Relaxed crystal structures

DyNbO4 (I41/a), relaxed in r2SCAN:
{"group": "I4_1/a", "origin": 2, "cell": {"a": 5.194, "c": 10.971}, "sites": [["Dy", "4a", 0, 0.25, 0.125], ["Nb", "4b", 0, 0.25, 0.625], ["O", "16f", 0.1785, -0.0002, 0.2852]]}

DyTaO4 (C2/c), relaxed in r2SCAN:
{"group": "I2/a", "cell": {"a": 5.323, "b": 10.958, "c": 5.057, "beta": 95.53}, "sites": [["Dy", "4e", 0.25, 0.1183, 0], ["Ta", "4e", 0.25, 0.6486, 0], ["O", "8f", 0.0076, 0.7186, 0.2208], ["O", "8f", 0.9079, 0.4599, 0.2469]]}

ScTaO4 (Pnc2), no spin, relaxed in r2SCAN:
{"group": "Pnc2", "cell": {"a": 5.144, "b": 4.778, "c": 5.683}, "sites": [["Sc", "2a", 0, 0, 0], ["Ta", "2b", 0.5, 0, 0.3527], ["O", "4c", 0.186, 0.2122, 0.2858], ["O", "4c", 0.3421, 0.7377, 0.5639]]}

AcPaO4 (I41/amd), no spin, relaxed in r2SCAN:
{"group": "I4_1/amd", "origin": 2, "cell": {"a": 5.682, "c": 10.974}, "sites": [["Ac", "4a", 0, 0.75, 0.125], ["Pa", "4b", 0, 0.25, 0.375], ["O", "16f", 0.2814, 0, 0]]}

AcPaO4 (R-3m), relaxed in r2SCANh:
{"group": "R-3m", "cell": {"a": 3.985, "c": 19.376}, "sites": [["Pa", "3a", 0, 0, 0], ["Ac", "3b", 0, 0, 0.5], ["O", "6c", 0, 0, 0.1116], ["O", "6c", 0, 0, 0.3636]]}

AcPaO4 (Fd-3m), relaxed in r2SCAN:
{"group": "Fd-3m", "origin": 2, "cell": {"a": 11.262}, "sites": [["Pa", "16c", 0, 0, 0], ["Ac", "16d", 0.5, 0.5, 0.5], ["O", "48f", 0.351, 0.125, 0.125], ["O", "8a", 0.125, 0.125, 0.125], ["O", "8b", 0.375, 0.375, 0.375]]}

ThZrO4 (P21/c), relaxed in r2SCAN:
{"group": "P2_1/c", "cell": {"a": 10.676, "b": 5.434, "c": 5.46, "beta": 93.64}, "sites": [["Zr", "4e", 0.1071, 0.0393, 0.2595], ["Th", "4e", 0.3666, 0.5031, 0.2272], ["O", "4e", -0.02, 0.2451, 0.4779], ["O", "4e", 0.2586, 0.837, 0.3634], ["O", "4e", 0.2192, 0.2932, 0.4991], ["O", "4e", 0.4939, 0.2522, 0.492]]}

GeO2 (P3121), no spin, relaxed in r2SCAN:
{"group": "P3_121", "cell": {"a": 4.991, "c": 5.679}, "sites": [["Ge", "3a", 0.4499, 0, "1/3"], ["O", "6c", 0.395, 0.3044, 0.2444]]}
